Relaxed structures from a DFT study of P at the coincidence interface of Mo(110) with Ta-terminated WC-type TaN(0001)

They can include metastable forms and reference structures, such as a clean host or a free molecule. Learned potentials proposed many of the starting structures, and made any amorphous part.

A slab (Mo89N42PTa56), relaxed in r2SCAN with the first 43 atoms held:
188
Lattice="0 7.7175 0 -13.6428 0 0 0 0 35.09" pbc="T T F"
N -2.921 0.584 13.675
N -5.828 1.098 13.682
N -8.746 1.564 13.696
N -11.68 2.104 13.707
N -0.978 2.755 13.675
N -3.889 3.339 13.678
N -6.8 3.826 13.684
N -9.723 4.302 13.704
N -12.662 4.89 13.697
N -1.952 5.534 13.675
N -4.857 6.083 13.681
N -7.773 6.551 13.688
N -10.701 7.053 13.709
N 0 7.683 13.682
Ta -1.297 1.133 15.141
Ta -12.984 3.204 15.148
Ta -2.275 3.939 15.149
Ta -0.32 6.031 15.143
Ta -11.999 0.39 15.154
Ta -4.219 1.757 15.163
Ta -7.124 2.152 15.162
Ta -10.029 2.562 15.171
Ta -5.192 4.478 15.163
Ta -8.088 4.849 15.164
Ta -11.01 5.319 15.166
Ta -3.247 6.723 15.158
Ta -6.16 7.177 15.162
Ta -9.056 7.554 15.168
Mo -5.319 0.777 17.499
Mo -13.533 0.854 17.535
Mo -8.064 0.914 17.482
Mo -10.793 0.975 17.549
Mo -6.231 3.389 17.485
Mo -0.805 3.413 17.541
Mo -8.98 3.528 17.492
Mo -4.416 5.9 17.528
Mo -7.147 6.01 17.481
Mo -9.89 6.125 17.516
Mo -2.626 0.784 17.587
Mo -3.522 3.332 17.566
Mo -11.696 3.512 17.573
Mo -12.614 6.034 17.56
Mo -1.721 5.962 17.573
Ta -12.003 0.514 6.506
Ta -1.284 1.071 6.501
Ta -4.21 1.624 6.5
Ta -7.134 2.17 6.505
Ta -10.056 2.718 6.508
Ta -12.978 3.272 6.504
Ta -2.26 3.829 6.5
Ta -5.185 4.379 6.502
Ta -8.108 4.925 6.506
Ta -11.029 5.474 6.507
Ta -0.309 6.03 6.503
Ta -3.235 6.586 6.5
Ta -6.16 7.134 6.503
Ta -9.082 7.68 6.507
N -2.911 0.523 7.968
N -5.835 1.071 7.971
N -8.758 1.614 7.976
N -11.68 2.165 7.975
N -0.961 2.725 7.97
N -3.886 3.28 7.968
N -6.809 3.824 7.972
N -9.732 4.368 7.977
N -12.655 4.924 7.974
N -1.936 5.484 7.968
N -4.86 6.035 7.969
N -7.784 6.577 7.974
N -10.706 7.125 7.976
N -13.629 7.683 7.971
Ta -12.007 0.506 9.383
Ta -1.288 1.07 9.376
Ta -4.213 1.625 9.376
Ta -7.136 2.166 9.381
Ta -10.059 2.708 9.386
Ta -12.982 3.266 9.381
Ta -2.263 3.829 9.376
Ta -5.187 4.379 9.378
Ta -8.111 4.918 9.383
Ta -11.033 5.465 9.385
Ta -0.314 6.027 9.379
Ta -3.238 6.587 9.376
Ta -6.162 7.132 9.379
Ta -9.085 7.671 9.385
N -2.913 0.534 10.819
N -5.835 1.074 10.823
N -8.758 1.602 10.832
N -11.682 2.153 10.831
N -0.964 2.729 10.821
N -3.887 3.29 10.819
N -6.809 3.822 10.825
N -9.733 4.354 10.833
N -12.657 4.916 10.827
N -1.939 5.491 10.819
N -4.861 6.042 10.821
N -7.783 6.57 10.829
N -10.707 7.11 10.833
N -13.632 7.681 10.823
Ta -12.009 0.488 12.272
Ta -1.292 1.083 12.262
Ta -4.215 1.648 12.265
Ta -7.134 2.166 12.27
Ta -10.059 2.683 12.277
Ta -12.984 3.258 12.269
Ta -2.267 3.85 12.262
Ta -5.188 4.398 12.267
Ta -8.109 4.907 12.272
Ta -11.034 5.44 12.276
Ta -0.317 6.03 12.265
Ta -3.241 6.611 12.264
Ta -6.16 7.142 12.268
Ta -9.084 7.651 12.275
Mo -4.439 2.129 19.744
Mo -9.878 2.173 19.738
Mo -7.157 2.155 19.71
Mo -10.789 4.749 19.747
Mo -8.064 4.737 19.715
Mo -5.343 4.708 19.733
Mo -8.968 7.316 19.719
Mo -6.251 7.288 19.717
Mo -1.696 2.132 19.785
Mo -12.621 2.168 19.777
Mo -13.528 4.728 19.796
Mo -2.61 4.698 19.77
Mo -11.707 7.319 19.763
Mo -3.523 7.271 19.762
Mo -0.789 7.287 19.794
Mo -13.522 0.866 21.993
Mo -10.783 0.877 21.969
Mo -8.067 0.87 21.959
Mo -5.348 0.858 21.965
Mo -2.627 0.857 21.983
Mo -11.696 3.443 21.981
Mo -8.971 3.447 21.962
Mo -6.255 3.434 21.961
Mo -3.529 3.428 21.984
Mo -0.796 3.437 21.989
Mo -12.606 6.012 21.985
Mo -9.882 6.022 21.97
Mo -7.162 6.012 21.959
Mo -4.442 5.999 21.973
Mo -1.71 6.01 21.991
Mo -12.611 2.146 24.202
Mo -9.89 2.152 24.212
Mo -7.157 2.156 24.205
Mo -4.434 2.156 24.21
Mo -1.701 2.156 24.21
Mo -13.523 4.726 24.197
Mo -10.789 4.727 24.201
Mo -8.066 4.727 24.205
Mo -5.344 4.728 24.207
Mo -2.618 4.726 24.206
Mo -11.704 7.296 24.207
Mo -8.975 7.298 24.205
Mo -6.253 7.299 24.206
Mo -3.518 7.301 24.219
Mo -0.794 7.305 24.203
Mo -8.07 0.867 26.449
Mo -11.719 3.444 26.433
Mo -8.978 3.436 26.446
Mo -0.79 3.439 26.42
Mo -12.615 6.012 26.42
Mo -9.889 6.008 26.449
Mo -4.432 6.016 26.449
Mo -1.687 6.008 26.435
Mo -13.524 0.867 26.45
Mo -10.806 0.851 26.454
Mo -5.34 0.867 26.451
Mo -2.602 0.883 26.456
Mo -6.251 3.444 26.456
Mo -3.52 3.444 26.451
Mo -7.16 6.007 26.455
Mo -12.62 2.18 28.541
P -13.525 4.726 28.544
Mo -10.837 4.693 28.533
Mo -2.569 4.759 28.533
Mo -0.787 7.273 28.542
Mo -9.902 2.114 28.564
Mo -7.165 2.164 28.574
Mo -4.418 2.164 28.582
Mo -1.679 2.163 28.577
Mo -8.093 4.719 28.579
Mo -5.316 4.735 28.579
Mo -11.727 7.29 28.576
Mo -8.989 7.288 28.581
Mo -6.244 7.29 28.574
Mo -3.504 7.34 28.566
